Relaxed point defects in PbSe (Fm-3m)

Each is one defect in a periodic cell, named by the atoms that it adds and removes. Nearby atoms may have rearranged, and its site needn't be the most stable one. Unless it was free, the lattice is the bulk crystal's, which may come from another functional.

One Pb vacancy (Pb31Se32), relaxed in r2SCAN+rVV10:
63
Lattice="0 12.2793 0 -12.2793 0 0 0 0 12.2793" pbc="T T T"
Se -9.169 0 0
Pb -6.14 0 0
Se -3.11 0 0
Pb -9.278 3.001 0
Pb -3.001 3.001 0
Se -6.14 3.082 0
Se 0 3.11 0
Se -9.197 6.14 0
Pb -6.14 6.14 0
Se -3.082 6.14 0
Pb 0 6.14 0
Se -6.14 9.197 0
Se 0 9.169 0
Pb -9.278 9.278 0
Pb -3.001 9.278 0
Pb -9.278 0 3.001
Pb -3.001 0 3.001
Pb -6.14 3.049 3.049
Pb 0 3.001 3.001
Pb -9.23 6.14 3.049
Pb -3.049 6.14 3.049
Pb -6.14 9.23 3.049
Pb 0 9.278 3.001
Se -6.14 0 3.082
Se 0 0 3.11
Se -9.208 3.072 3.072
Se -3.072 3.072 3.072
Se -6.14 6.14 3.075
Se 0 6.14 3.082
Se -9.208 9.208 3.072
Se -3.072 9.208 3.072
Se -9.197 0 6.14
Pb -6.14 0 6.14
Se -3.082 0 6.14
Pb 0 0 6.14
Pb -9.23 3.049 6.14
Pb -3.049 3.049 6.14
Se -6.14 3.075 6.14
Se 0 3.082 6.14
Se -9.205 6.14 6.14
Pb -6.14 6.14 6.14
Se -3.075 6.14 6.14
Pb 0 6.14 6.14
Pb -9.23 9.23 6.14
Se -6.14 9.205 6.14
Pb -3.049 9.23 6.14
Se 0 9.197 6.14
Se -6.14 0 9.197
Se 0 0 9.169
Pb -6.14 3.049 9.23
Se -9.208 3.072 9.208
Se -3.072 3.072 9.208
Pb -9.23 6.14 9.23
Se -6.14 6.14 9.205
Pb -3.049 6.14 9.23
Se 0 6.14 9.197
Se -9.208 9.208 9.208
Pb -6.14 9.23 9.23
Se -3.072 9.208 9.208
Pb -9.278 0 9.278
Pb -3.001 0 9.278
Pb 0 3.001 9.278
Pb 0 9.278 9.278
